Relaxed structures: Fm-3m ScB12(100) on Fd-3m ScNi2(100)

4 cells of ScB12(100) on 5 of ScNi2(100), with [01-1] along [01-3]; the film is strained by +3.3% and +3.3% in the plane and −1.8% along its normal. The learned potential PET-MAD placed the film on the substrate, for up to three pairs of terminations. DFT then relaxed up to 6 Å on each side of the interface, with the rest of the substrate held and the rest of the film rigid, and the same atoms of each slab alone.

The interface (144 B, 70 Ni and 47 Sc atoms), relaxed in r2SCAN+rVV10:
261
Lattice="4.835 9.67 0 -9.67 4.835 0 0 0 34.56" pbc="T T F"
Ni 0.001 1.256 6.661
Ni -4.835 3.581 6.662
Ni 0 3.581 6.662
Ni -4.834 6.091 6.661
Ni 0.001 6.091 6.661
Ni -4.835 8.416 6.662
Ni 0 8.416 6.662
Ni -4.834 10.926 6.661
Ni 0.001 10.926 6.661
Ni -4.835 13.251 6.662
Sc -2.418 2.417 7.218
Sc -7.253 7.252 7.218
Sc -2.418 7.252 7.218
Sc 2.417 7.252 7.218
Sc -2.418 12.087 7.218
Ni -8.459 4.836 8.232
Ni -6.046 4.835 8.232
Ni -3.624 4.836 8.232
Ni -1.211 4.835 8.232
Ni 1.211 4.836 8.232
Ni -6.046 9.67 8.232
Ni -3.624 9.671 8.232
Ni -1.211 9.67 8.232
Ni 1.211 9.671 8.232
Ni 3.624 9.67 8.232
Sc -4.834 2.417 9.008
Sc 0.001 2.417 9.008
Sc -4.834 7.252 9.008
Sc 0.001 7.252 9.008
Sc -4.834 12.087 9.008
Ni -2.416 1.217 9.885
Ni -2.417 3.616 9.884
Ni -7.251 6.052 9.885
Ni -2.416 6.052 9.885
Ni 2.419 6.052 9.885
Ni -7.252 8.451 9.884
Ni -2.417 8.451 9.884
Ni 2.418 8.451 9.884
Ni -2.416 10.887 9.885
Ni -2.417 13.286 9.884
Sc 0.001 -0.001 10.719
Sc -4.834 4.835 10.719
Sc 0.001 4.834 10.719
Sc -4.834 9.669 10.719
Sc 0.001 9.669 10.719
Ni -3.626 2.417 11.582
Ni -1.209 2.417 11.582
Ni 1.209 2.417 11.582
Ni -6.044 7.252 11.582
Ni -3.626 7.252 11.582
Ni -1.209 7.252 11.582
Ni 1.209 7.252 11.582
Ni 3.626 7.252 11.582
Ni -3.626 12.087 11.582
Ni -1.209 12.088 11.582
Sc -7.241 4.847 12.419
Sc -2.413 9.607 12.415
Sc 2.404 9.65 12.426
Sc -2.414 4.882 12.451
Sc 2.402 4.863 12.458
Ni -0.016 1.223 13.261
Ni -4.777 3.625 13.31
Ni 0.017 3.676 13.308
Ni -4.765 6.027 13.3
Ni 0.023 6.061 13.345
Ni -4.841 8.419 13.265
Ni -0.002 8.469 13.266
Ni -4.845 10.836 13.32
Ni -0.025 10.877 13.281
Ni -4.886 13.264 13.259
Sc -2.482 2.449 14.091
Sc -7.214 7.292 14.117
Sc -2.351 12.041 14.054
Sc 2.465 7.247 14.199
Sc -2.498 7.256 14.231
Ni -8.482 4.776 14.82
Ni -6.079 4.813 14.877
Ni -3.612 9.538 14.935
Ni 3.588 9.695 14.924
Ni 1.192 9.758 14.928
Ni -1.238 4.92 15.039
Ni -6.052 9.516 14.993
Ni -1.207 9.617 14.983
Ni -3.575 4.819 15.211
Ni 1.18 4.884 15.356
Sc -0.029 2.591 15.744
Sc -0.013 7.396 15.743
Sc -4.755 12.048 15.885
Sc -4.922 6.811 16.033
Sc -4.79 2.679 16.059
Ni -2.462 1.4 16.51
Ni -7.431 6.021 16.464
Ni -2.442 10.859 16.482
Ni -2.424 13.246 16.452
Ni 2.81 6.136 16.633
Ni 2.312 8.576 16.69
B -0.399 4.802 16.887
Ni -2.195 3.728 16.994
Ni -2.299 8.388 16.975
Ni -7.095 8.317 17.122
Sc -9.605 4.943 17.3
Ni -1.851 6.103 17.349
Sc -4.67 9.417 17.302
B -3.659 5.066 17.37
B 0.861 2.247 17.948
Sc -0.108 9.969 17.962
B -1.708 11.782 18.138
B -0.61 3.489 18.204
B 0.962 3.975 18.193
B -3.923 6.715 18.201
B 2.994 7.457 18.184
B 2.168 10.132 18.201
B -3.19 12.764 18.206
Sc 0.934 6.272 18.33
B -6.983 6.591 18.268
B -2.335 10.009 18.266
Sc -5.858 4.574 18.389
B -5.476 7.474 18.394
B -3.571 11.145 18.431
B 1.596 8.577 18.627
B -3.589 3.763 18.654
B 3.26 9.013 18.699
B -3.193 1.972 18.87
B -4.903 2.514 19.05
B -1.124 6.93 19.118
B -2.063 3.29 19.223
B 2.23 4.6 19.303
B -1.781 8.688 19.269
B -6.471 10.98 19.263
B -8.378 4.252 19.406
B -8.931 6.082 19.365
B -2.75 7.21 19.415
B -5.755 8.809 19.482
B -4.828 10.462 19.496
B 0.112 8.211 19.64
B 4.495 9.566 19.715
B -7.314 5.665 19.779
B -2.846 4.459 20.439
B -2.063 2.023 20.546
B -2.064 6.008 20.548
B 0.03 11.125 20.53
B -5.464 3.292 20.565
B -6.964 4.228 20.641
B 1.8 5.903 20.581
B 0.176 6.685 20.569
B -0.616 9.482 20.588
B -0.496 1.321 20.689
Sc -0.147 4.003 20.746
B -7.999 6.899 20.737
B -7.147 8.404 20.662
B -3.001 8.492 20.653
B -4.502 9.244 20.712
B -5.381 11.656 20.66
B -4.555 13.168 20.728
Sc -4.844 6.641 20.76
Sc -2.752 11.205 20.769
Sc 2.375 8.771 20.899
B -4.173 4.114 21.698
B -0.072 8.107 21.702
B 1.5 11.209 21.717
B -2.58 3.228 21.808
B -7.342 5.622 21.793
B 3.031 6.444 21.824
B -5.803 8.784 21.825
B -1.753 8.882 21.848
B 2.252 4.812 21.897
B -0.958 6.404 21.854
B -2.558 7.237 21.853
B 4.655 9.637 21.858
B -5.024 10.436 21.925
B -0.068 12.119 21.94
B -3.363 13.639 21.904
B 0.647 1.533 22.002
B 0.255 2.78 23.031
B -1.373 3.592 23.03
B 1.068 4.408 23.033
B -4.58 5.198 23.031
B -0.56 5.218 23.029
B -6.208 6.009 23.03
B -3.767 6.825 23.033
B -5.395 7.636 23.029
B 2.672 7.615 23.031
B 1.045 8.427 23.03
B 3.486 9.243 23.033
B -2.163 10.033 23.031
B 1.857 10.053 23.029
B -3.79 10.844 23.03
B -1.349 11.66 23.033
B -2.978 12.471 23.029
B -1.045 2.35 24.239
B 1.555 3.212 24.236
B -5.88 4.767 24.239
B -3.28 5.63 24.236
B 1.372 7.185 24.239
B 3.972 8.047 24.236
B -3.463 9.602 24.239
B -0.863 10.465 24.236
Sc -3.775 2.775 24.277
B -1.754 4.837 24.279
Sc -8.61 5.192 24.277
B 0.625 5.636 24.277
B -6.589 7.255 24.279
Sc -1.358 7.61 24.277
B -4.21 8.053 24.277
B 0.663 9.672 24.279
Sc -6.193 10.027 24.277
B 3.043 10.471 24.277
B -4.172 12.09 24.279
B -1.792 12.888 24.277
B 0.279 2.711 25.337
B -4.556 5.128 25.337
B 2.696 7.546 25.337
B -2.139 9.963 25.337
B -1.357 3.556 25.503
B 1.08 4.369 25.498
B -6.192 5.973 25.503
B -3.755 6.786 25.498
B 1.061 8.391 25.503
B 3.498 9.204 25.498
B -3.774 10.808 25.503
B -1.337 11.621 25.498
B -0.542 5.173 25.568
B -5.377 7.591 25.568
B 1.875 10.008 25.568
B -2.96 12.426 25.568
B 0.688 1.485 26.478
B -4.147 3.902 26.478
B 3.105 6.32 26.478
B -1.73 8.737 26.478
B -2.521 3.221 26.792
B 2.216 4.796 26.786
B -7.356 5.638 26.792
B -2.619 7.214 26.786
B -0.103 8.056 26.792
B 4.633 9.631 26.786
B -4.938 10.473 26.792
B -0.202 12.049 26.786
B -0.891 6.217 26.927
B -5.726 8.635 26.927
B 1.526 11.052 26.927
B -3.309 13.47 26.927
Sc -0.11 3.885 27.617
Sc -4.945 6.302 27.617
Sc 2.308 8.72 27.617
Sc -2.527 11.137 27.617
B -1.831 1.933 27.693
B -6.665 4.35 27.693
B -2.401 5.769 27.691
B 0.587 6.768 27.693
B -7.236 8.187 27.691
B -4.248 9.185 27.693
B 0.016 10.604 27.691
B -4.819 13.021 27.691
B -0.247 1.404 27.926
B -5.082 3.822 27.926
B -3.356 4.399 27.927
B 2.171 6.239 27.926
B -8.191 6.816 27.927
B -2.664 8.657 27.926
B -0.938 9.234 27.927
B -5.773 11.651 27.927

The strained slab of Fm-3m ScB12(100) alone (144 B and 12 Sc atoms), relaxed in r2SCAN+rVV10:
156
Lattice="4.835 9.67 0 -9.67 4.835 0 0 0 23.04" pbc="T T F"
B 0.364 2.503 6.792
B -0.876 3.582 6.796
B 0.715 4.112 6.81
B -4.471 4.92 6.792
B -0.531 5.186 6.79
B -5.711 5.999 6.796
B -4.12 6.529 6.81
B 2.782 7.338 6.792
B -5.365 7.604 6.79
B 1.541 8.416 6.796
B 3.132 8.947 6.811
B -2.054 9.756 6.792
B 1.887 10.021 6.79
B -3.294 10.834 6.796
B -1.703 11.365 6.81
B -2.948 12.439 6.79
B -3.405 1.737 7.522
B -4.004 3.535 7.52
B -8.24 4.155 7.522
B -8.839 5.953 7.519
B -0.987 6.573 7.522
B -1.587 8.371 7.519
B -5.822 8.99 7.522
B -6.421 10.788 7.52
B -2.294 3.106 7.74
B -7.129 5.524 7.74
B 0.124 7.941 7.74
B -4.711 10.358 7.74
B 2.136 4.583 7.754
B -2.699 7 7.755
B 4.554 9.418 7.755
B -0.281 11.835 7.755
B -0.49 1.061 8.932
B -2.065 1.816 8.931
B -5.325 3.478 8.932
B -6.9 4.233 8.931
B -2.899 4.276 8.93
B -2.093 5.825 8.933
B 1.928 5.896 8.932
B -7.735 6.693 8.93
B 0.352 6.651 8.931
B -6.928 8.243 8.933
B -2.907 8.313 8.932
B -4.483 9.068 8.931
B -0.482 9.111 8.93
B 0.325 10.66 8.933
B -5.317 11.528 8.93
B -4.51 13.078 8.933
Sc -0.078 3.85 9.213
Sc -4.912 6.267 9.213
Sc 2.34 8.685 9.213
Sc -2.495 11.102 9.213
B 0.722 1.46 10.174
B -2.507 3.035 10.208
B -4.113 3.877 10.174
B -7.342 5.453 10.208
B -0.864 6.215 10.157
B 3.139 6.295 10.174
B -2.48 7.075 10.201
B -0.09 7.87 10.208
B -5.699 8.632 10.157
B -1.696 8.712 10.174
B -7.315 9.492 10.201
B -4.925 10.288 10.209
B 1.554 11.049 10.157
B -0.062 11.909 10.202
B -3.281 13.467 10.157
B -4.898 14.327 10.201
B 0.338 2.617 11.377
B -1.29 3.428 11.376
B 1.152 4.245 11.379
B -4.497 5.034 11.377
B -0.477 5.055 11.375
B -6.125 5.846 11.376
B -3.683 6.662 11.379
B -5.312 7.473 11.375
B 2.756 7.452 11.377
B 1.128 8.263 11.376
B 3.569 9.08 11.379
B -2.079 9.869 11.377
B 1.94 9.89 11.375
B -3.707 10.681 11.376
B -1.266 11.497 11.379
B -2.894 12.308 11.375
B -0.962 2.186 12.585
Sc -3.692 2.611 12.623
B -5.797 4.604 12.585
B -1.671 4.674 12.625
Sc -8.527 5.029 12.623
B -3.197 5.466 12.582
B 0.709 5.472 12.623
B 1.456 7.021 12.585
B -6.506 7.091 12.625
Sc -1.274 7.446 12.623
B -8.032 7.884 12.582
B -4.127 7.89 12.623
B -3.379 9.439 12.585
B 0.747 9.509 12.625
Sc -6.109 9.864 12.623
B -0.779 10.301 12.582
B 3.126 10.307 12.623
B -4.088 11.927 12.625
B -5.614 12.719 12.582
B -1.709 12.725 12.623
B 0.362 2.548 13.682
B -4.473 4.965 13.682
B 2.78 7.383 13.682
B -2.055 9.8 13.682
B -1.274 3.393 13.848
B 1.163 4.205 13.844
B -6.109 5.81 13.848
B -3.671 6.623 13.844
B 1.144 8.228 13.848
B 3.581 9.041 13.844
B -3.691 10.645 13.848
B -1.254 11.458 13.844
B -0.459 5.01 13.914
B -5.294 7.427 13.914
B 1.959 9.845 13.914
B -2.876 12.262 13.914
B -4.064 3.739 14.823
B -8.899 6.156 14.823
B -1.646 8.574 14.823
B -6.481 10.991 14.823
B -2.437 3.057 15.138
B 2.299 4.633 15.132
B -7.272 5.475 15.138
B -2.536 7.051 15.132
B -0.02 7.892 15.138
B 4.717 9.468 15.132
B -4.855 10.31 15.138
B -0.118 11.886 15.132
B -0.808 6.054 15.273
B -5.643 8.471 15.273
B 1.61 10.889 15.273
B -3.225 13.306 15.273
B -1.747 1.769 16.039
Sc -0.026 3.722 15.963
B -6.582 4.187 16.039
B -2.318 5.606 16.036
Sc -4.861 6.139 15.963
B 0.67 6.604 16.039
B -7.153 8.023 16.036
Sc 2.391 8.557 15.963
B -4.165 9.022 16.039
B 0.1 10.441 16.036
Sc -2.444 10.974 15.963
B -4.735 12.858 16.036
B -0.163 1.241 16.272
B -4.998 3.658 16.272
B -3.272 4.236 16.273
B 2.254 6.076 16.272
B -8.107 6.653 16.273
B -2.581 8.493 16.272
B -0.855 9.071 16.273
B -5.69 11.488 16.273

The interface (144 B, 70 Ni and 47 Sc atoms), relaxed in r2SCAN+rVV10:
261
Lattice="4.835 9.67 0 -9.67 4.835 0 0 0 35.84" pbc="T T F"
Ni -4.836 3.244 7.129
Ni -0.001 3.244 7.129
Ni -4.836 8.079 7.129
Ni -0.001 8.079 7.129
Ni -4.836 12.914 7.129
Sc -2.418 2.343 7.585
Sc -7.253 7.178 7.585
Sc -2.418 7.178 7.585
Sc 2.417 7.178 7.585
Sc -2.418 12.013 7.585
Ni -8.495 4.836 8.442
Ni -6.018 4.835 8.444
Ni -3.66 4.836 8.442
Ni -1.183 4.835 8.444
Ni 1.175 4.836 8.442
Ni -6.018 9.67 8.444
Ni -3.66 9.671 8.442
Ni -1.183 9.67 8.444
Ni 1.175 9.671 8.442
Ni 3.652 9.67 8.444
Sc -0.001 2.349 9.342
Sc -4.836 7.184 9.342
Sc -0.001 7.184 9.342
Sc -4.836 12.019 9.342
Sc -0.001 12.019 9.342
Ni -2.42 1.216 10.106
Ni -7.255 3.637 10.109
Ni -2.42 3.637 10.109
Ni -7.255 6.051 10.106
Ni -2.42 6.051 10.106
Ni 2.415 6.051 10.106
Ni -7.255 8.472 10.109
Ni -2.42 8.472 10.109
Ni 2.415 8.472 10.109
Ni -2.42 10.886 10.106
Sc -4.835 4.809 10.987
Sc 0 4.809 10.987
Sc -4.835 9.644 10.987
Sc 0 9.644 10.987
Sc -4.835 14.479 10.987
Ni -3.621 2.417 11.836
Ni -1.218 2.417 11.831
Ni -8.456 7.252 11.836
Ni -6.053 7.252 11.831
Ni -3.621 7.252 11.836
Ni -1.218 7.252 11.831
Ni 1.214 7.252 11.836
Ni 3.617 7.252 11.831
Ni -3.621 12.087 11.836
Ni -1.218 12.087 11.831
Sc -7.253 4.835 12.674
Sc -2.417 4.835 12.674
Sc 2.418 4.835 12.674
Sc -2.417 9.67 12.674
Sc 2.417 9.67 12.674
Ni 0.013 1.161 13.545
Ni -4.825 3.64 13.515
Ni 0.008 3.59 13.527
Ni -0.044 6.019 13.533
Ni -4.815 6.06 13.544
Ni -4.833 8.477 13.502
Ni -4.837 10.879 13.48
Ni 0.006 10.898 13.527
Ni 0.006 8.468 13.56
Ni -4.85 13.27 13.565
Sc -7.161 7.232 14.326
Sc -2.386 2.412 14.426
Sc -2.363 7.23 14.443
Sc 2.245 7.279 14.448
Sc -2.472 12.155 14.378
Ni -6.183 9.743 15.085
Ni -3.527 9.703 15.123
Ni -1.219 4.731 15.22
Ni -6.043 4.838 15.204
Ni 1.137 4.835 15.213
Ni -3.604 4.877 15.213
Ni 3.565 9.594 15.236
Ni -1.19 9.714 15.228
Ni -8.472 4.751 15.335
Ni 1.161 9.749 15.298
Sc 0.159 2.184 16.038
Sc -4.883 2.598 16.014
Sc -4.905 11.745 16.093
Sc -4.831 7.891 16.182
Sc -0.062 7.47 16.518
Ni -2.258 6.103 16.848
Ni -6.965 6.16 16.837
Ni -7.221 8.476 16.807
Ni -2.387 10.976 16.798
Ni 2.23 8.359 16.924
Ni -2.412 1.247 16.951
Ni 2.337 5.99 17.014
Ni -2.315 8.524 16.975
Ni -2.524 3.658 17.054
Ni -7.325 3.789 17.398
Sc -0.092 4.701 17.737
Sc -4.495 5.438 17.764
Sc 4.285 9.264 17.854
B -8.292 5.65 18.178
Sc 0.144 10.12 18.227
B 3.39 7.139 18.332
B -5.753 10.253 18.331
Ni -0.522 2.092 18.427
Ni -5.128 2.823 18.52
Ni -4.24 11.655 18.504
B -2.206 11.785 18.527
B 2.307 4.651 18.595
B -2.401 7.005 18.641
B -5.865 8.615 18.705
B -2.847 1.934 18.829
B -6.683 5.45 18.759
B -1.881 3.387 18.908
Ni -7.721 7.509 18.877
B 0.307 7.984 19.008
B -1.321 8.35 18.969
Sc -3.62 9.076 18.961
B -3.493 3.683 19.053
B -0.721 6.652 19.136
B -7.95 4.361 19.291
Ni 1.632 6.458 19.33
B -9.255 5.603 19.667
B 3.077 8.147 19.787
B 1.133 4.269 19.935
B -3.592 6.647 19.919
B 2.302 10.043 19.909
B -0.661 3.737 20.007
B -5.597 5.888 20.011
B -5.15 7.614 19.994
B -3.026 11.055 20.045
B -1.309 11.623 20.055
B -4.093 4.952 20.161
B 1.361 8.56 20.198
B -0.224 5.412 20.295
B 3.987 9.542 20.408
B -1.662 9.862 20.352
B -2.724 12.729 20.408
B 0.534 2.424 20.495
B 2.197 7.231 21.224
B -2.934 5.553 21.337
B 1.287 5.575 21.277
B -6.223 7.228 21.316
B -7.765 8.021 21.316
B -3.873 8.067 21.264
B -3.109 9.628 21.322
B 1.182 9.931 21.332
B -0.428 10.615 21.325
B -3.981 11.977 21.338
B -5.568 12.755 21.281
B -1.769 1.009 21.387
B -0.93 2.603 21.423
B -6.138 3.229 21.4
B -5.376 4.739 21.379
B -1.426 4.683 21.369
Sc -1.189 7.605 21.446
Sc -3.529 2.941 21.489
Sc -7.929 5.238 21.543
Sc -5.758 9.897 21.471
B 0.613 2.717 22.446
B 1.337 8.433 22.379
B 3.941 9.353 22.392
B -1.74 9.992 22.444
B -0.125 5.307 22.48
B -3.348 6.842 22.515
B -2.641 12.503 22.525
B 1.486 4.404 22.574
B -4.181 5.223 22.598
B -5.809 6.019 22.57
B -5.002 7.634 22.578
B 3.033 7.736 22.636
B -3.443 10.855 22.573
B -0.996 11.68 22.623
B -0.923 3.705 22.714
B 2.245 9.962 22.711
B -2.985 1.586 23.741
B -4.613 2.398 23.739
B -2.172 3.214 23.742
B -7.82 4.004 23.741
B -3.8 4.024 23.739
B -9.448 4.815 23.739
B -7.006 5.631 23.742
B -8.635 6.442 23.739
B -0.568 6.421 23.741
B -2.195 7.233 23.739
B 0.246 8.049 23.742
B -5.403 8.839 23.741
B -1.383 8.86 23.739
B -7.03 9.65 23.739
B -4.589 10.466 23.742
B -6.218 11.277 23.739
B -1.685 2.018 24.945
B -6.52 4.436 24.945
B -1.868 5.991 24.948
B 0.732 6.853 24.945
B -6.703 8.408 24.948
B -4.103 9.271 24.945
B 0.55 10.826 24.948
B -4.285 13.243 24.948
B -0.159 1.226 24.989
B -4.994 3.643 24.989
Sc 0.237 3.998 24.987
B -2.615 4.442 24.986
B 2.259 6.061 24.989
Sc -4.598 6.416 24.987
B -7.45 6.859 24.986
B -2.576 8.478 24.989
Sc 2.655 8.833 24.987
B -0.197 9.277 24.986
Sc -2.18 11.251 24.987
B -5.032 11.694 24.986
B -2.961 1.517 26.046
B -7.796 3.935 26.046
B -0.544 6.352 26.046
B -5.379 8.77 26.046
B -4.597 2.362 26.212
B -2.16 3.175 26.208
B -9.432 4.78 26.212
B -6.995 5.592 26.208
B -2.179 7.197 26.212
B 0.258 8.01 26.208
B -7.014 9.614 26.212
B -4.577 10.427 26.208
B -3.782 3.979 26.278
B -8.617 6.397 26.278
B -1.365 8.814 26.278
B -6.2 11.232 26.278
B -0.135 5.126 27.187
B -4.97 7.543 27.187
B 2.283 9.961 27.187
B -2.552 12.378 27.187
B -1.024 3.603 27.495
B 1.492 4.444 27.502
B -5.859 6.02 27.495
B -3.343 6.862 27.502
B 1.393 8.438 27.495
B 3.91 9.279 27.502
B -3.442 10.855 27.495
B -0.925 11.697 27.502
B 0.704 2.606 27.636
B -4.131 5.023 27.636
B 3.121 7.441 27.636
B -1.714 9.858 27.636
Sc -3.35 2.691 28.326
Sc -8.185 5.109 28.326
Sc -0.932 7.526 28.326
Sc -5.767 9.944 28.326
B -0.806 2.158 28.4
B -5.641 4.575 28.4
B -2.653 5.574 28.403
B 1.611 6.993 28.4
B -7.488 7.991 28.403
B -3.224 9.41 28.4
B -0.235 10.409 28.403
B -5.07 12.826 28.403
B -1.069 5.045 28.635
B 0.657 5.623 28.636
B -5.904 7.463 28.635
B -4.178 8.04 28.636
B 1.349 9.88 28.635
B 3.074 10.458 28.636
B -3.486 12.298 28.635
B -1.761 12.875 28.636

The interface (144 B, 70 Ni and 47 Sc atoms), relaxed in r2SCAN+rVV10:
261
Lattice="4.835 9.67 0 -9.67 4.835 0 0 0 34.56" pbc="T T F"
Sc -7.253 4.831 6.551
Sc -2.418 4.831 6.551
Sc -7.253 9.666 6.551
Sc -2.418 9.666 6.551
Sc 2.417 9.666 6.551
Ni 0.003 1.257 7.349
Ni -4.832 6.092 7.349
Ni 0.003 6.092 7.349
Ni -4.832 10.927 7.349
Ni 0.003 10.927 7.349
Ni -4.831 3.576 7.351
Ni 0.004 3.576 7.351
Ni -4.831 8.411 7.351
Ni 0.004 8.411 7.351
Ni -4.831 13.246 7.351
Sc -2.418 2.415 8.265
Sc -7.253 7.25 8.265
Sc -2.418 7.25 8.265
Sc 2.417 7.25 8.265
Sc -2.418 12.085 8.265
Ni -8.459 4.835 8.977
Ni -6.051 4.835 8.973
Ni -3.624 4.835 8.977
Ni -1.216 4.835 8.973
Ni 1.211 4.835 8.977
Ni -6.051 9.67 8.973
Ni -3.624 9.67 8.977
Ni -1.216 9.67 8.973
Ni 1.211 9.67 8.977
Ni 3.619 9.67 8.973
Sc -4.835 2.418 9.904
Sc 0 2.418 9.904
Sc -4.835 7.253 9.904
Sc 0 7.253 9.904
Sc -4.835 12.088 9.904
Ni -7.251 3.632 10.714
Ni -2.416 3.632 10.714
Ni -7.251 6.037 10.713
Ni -2.416 6.037 10.713
Ni 2.419 6.037 10.713
Ni -7.251 8.467 10.714
Ni -2.416 8.467 10.714
Ni 2.419 8.467 10.714
Ni -2.416 10.872 10.713
Ni 2.419 10.872 10.713
Sc 0 0.001 11.58
Sc -4.835 4.836 11.58
Sc 0 4.836 11.58
Sc -4.835 9.671 11.58
Sc 0 9.671 11.58
Ni -3.608 2.402 12.403
Ni -8.442 7.238 12.425
Ni -1.188 7.22 12.423
Ni 1.22 7.233 12.436
Ni -6.031 7.283 12.399
Ni -3.619 7.252 12.437
Ni 3.627 7.258 12.432
Ni -3.616 12.113 12.415
Ni -1.199 12.093 12.372
Ni -1.174 2.413 12.463
Sc -2.424 9.668 13.205
Sc -2.435 4.865 13.299
Sc -7.304 4.958 13.279
Sc -7.25 9.554 13.345
Sc 2.413 9.659 13.267
Ni -4.829 3.666 14.013
Ni -4.924 6.086 14.113
Ni -4.838 8.471 14.131
Ni -0.008 8.49 14.113
Ni -4.825 10.879 14.076
Ni -0.017 10.886 14.089
Ni -4.84 13.382 14.075
Ni 0.164 3.595 14.175
Ni 0.062 6.009 14.192
Ni 0.1 1.241 14.256
Sc -2.341 12.036 14.84
Sc -2.397 2.401 14.903
Sc -2.286 7.382 14.915
Sc 2.316 7.258 14.979
Ni -6.322 4.695 15.548
Sc -7.255 7.224 15.462
Ni -1.275 4.686 15.628
Ni -3.859 4.955 15.834
Ni -6.013 9.708 15.807
Ni -3.62 9.691 15.815
Ni 1.148 9.68 15.788
Ni 3.555 9.781 15.792
Ni -1.229 9.718 15.878
Ni 1.251 4.8 16.061
Sc -4.77 12.345 16.371
Sc -4.787 2.711 16.532
Ni -8.589 5.004 16.504
Sc -4.577 7.523 16.945
Sc -0.294 2.416 16.973
Ni -2.254 6.127 17.013
Sc 0.177 7.02 17.071
Ni 2.391 8.562 17.448
Ni -2.592 3.665 17.463
B -4.837 10.114 17.503
Ni 2.279 10.931 17.521
Ni -5.955 5.481 17.647
Ni 2.978 6.323 17.598
Ni -2.303 13.069 17.616
Ni -2.725 10.761 17.695
Ni -2.149 8.412 17.762
B -0.814 10.195 17.852
B 1.534 5.02 18.043
B 0.671 9.364 17.983
B 4.166 9.706 17.969
B -3.967 5.391 18.171
Ni -6.344 8.893 18.152
B -7.103 7.006 18.257
B 1.348 3.355 18.36
B 0.58 11.033 18.538
B -4.53 11.686 18.538
B -0.996 11.735 18.545
B -4.127 13.495 18.463
B 3.874 8.033 18.627
B -2.311 5.086 18.746
B -1.428 6.553 18.744
B -3.08 6.75 18.748
B -1.062 1.301 19.241
B 1.43 6.281 19.291
B 0.943 8.136 19.302
B -0.075 2.826 19.429
B -4.72 9.103 19.402
B -2.954 9.704 19.397
B -2.767 1.954 19.456
B -5.995 3.472 19.468
B -5.13 5.07 19.495
B -6.741 5.847 19.511
B -1.796 3.66 19.601
B -7.643 4.169 19.638
B -0.164 6.839 19.735
B 2.587 7.588 19.775
B -3.334 8.066 19.826
B -4.264 10.75 19.89
B 0.163 1.471 20.689
B -3.1 3.126 20.742
B -4.656 3.872 20.728
B -0.372 3.966 20.724
B -7.98 5.516 20.727
B 0.527 5.493 20.715
B 2.526 6.028 20.731
B -0.344 8.269 20.724
B 1.786 8.852 20.741
B -2.014 9.011 20.744
B 2.654 10.385 20.692
B -5.522 6.325 20.761
B -4.798 7.915 20.782
Sc -7.487 8.057 20.79
B -5.575 10.001 20.753
B -2.792 10.911 20.788
B -2.195 12.577 20.8
Sc -2.831 5.769 20.946
Sc -0.093 10.986 20.883
Sc -4.977 13.348 20.871
B -0.215 6.745 21.821
B 2.39 7.532 21.837
B -3.329 8.196 21.839
B -4.261 10.758 21.846
B -1.777 3.567 21.88
B -7.51 4.24 21.931
B -0.994 1.073 21.977
B -2.605 1.909 21.973
B -0.18 2.687 21.994
B -5.837 3.457 21.997
B -5.051 5.096 21.991
B -6.695 5.874 21.995
B 1.441 5.991 22.083
B 0.734 8.294 22.066
B -4.947 9.081 22.084
B -2.67 9.864 22.126
B 1.029 3.058 23.153
B -2.178 4.663 23.154
B 1.842 4.684 23.152
B -3.806 5.475 23.153
B -1.365 6.291 23.156
B -7.013 7.081 23.154
B -2.993 7.102 23.152
B 3.447 7.893 23.153
B -6.199 8.709 23.156
B 0.239 9.498 23.154
B 4.259 9.519 23.152
B -1.388 10.31 23.153
B 1.053 11.126 23.156
B -4.596 11.916 23.154
B -0.576 11.937 23.152
B -3.782 13.544 23.156
Sc -1.373 2.24 24.4
B -4.225 2.684 24.4
B -3.478 4.233 24.361
B 0.648 4.303 24.402
Sc -6.208 4.658 24.4
B -9.06 5.102 24.4
B -0.878 5.096 24.359
B -8.313 6.651 24.361
B -4.187 6.721 24.402
Sc 1.044 7.076 24.4
B -5.713 7.513 24.359
B -1.808 7.519 24.4
B -1.061 9.068 24.361
B 3.065 9.138 24.402
Sc -3.791 9.493 24.4
B -6.643 9.937 24.4
B 1.539 9.931 24.359
B -5.896 11.486 24.361
B -1.77 11.556 24.402
B -3.296 12.348 24.359
B -2.154 4.594 25.459
B -6.989 7.012 25.459
B 0.263 9.429 25.459
B -4.572 11.847 25.459
B 1.045 3.022 25.625
B -3.79 5.439 25.625
B -1.353 6.252 25.621
B 3.463 7.857 25.625
B -6.188 8.67 25.621
B -1.372 10.274 25.625
B 1.065 11.087 25.621
B -3.77 13.505 25.621
B 1.86 4.639 25.691
B -2.975 7.057 25.691
B 4.277 9.474 25.691
B -0.558 11.892 25.691
B -1.745 3.368 26.6
B -6.58 5.786 26.6
B 0.672 8.203 26.6
B -4.163 10.621 26.6
B -2.635 1.845 26.909
B -0.118 2.687 26.915
B -7.47 4.263 26.909
B -4.954 5.104 26.915
B -0.217 6.68 26.909
B 2.299 7.522 26.915
B -5.052 9.097 26.909
B -2.536 9.939 26.915
B -0.907 0.848 27.05
B -5.742 3.266 27.05
B 1.511 5.683 27.05
B -3.324 8.101 27.05
Sc -2.543 5.768 27.739
Sc -7.378 8.186 27.739
Sc -0.125 10.603 27.739
Sc -4.96 13.021 27.739
B 0.572 1.399 27.816
B -4.263 3.816 27.816
B 0.001 5.235 27.813
B 2.989 6.234 27.816
B -4.834 7.652 27.813
B -1.846 8.651 27.816
B 2.418 10.07 27.813
B -2.417 12.487 27.813
B -2.68 3.288 28.049
B -0.954 3.865 28.05
B -7.515 5.705 28.049
B -5.789 6.282 28.05
B -0.262 8.123 28.049
B 1.464 8.7 28.05
B -5.097 10.54 28.049
B -3.371 11.117 28.05
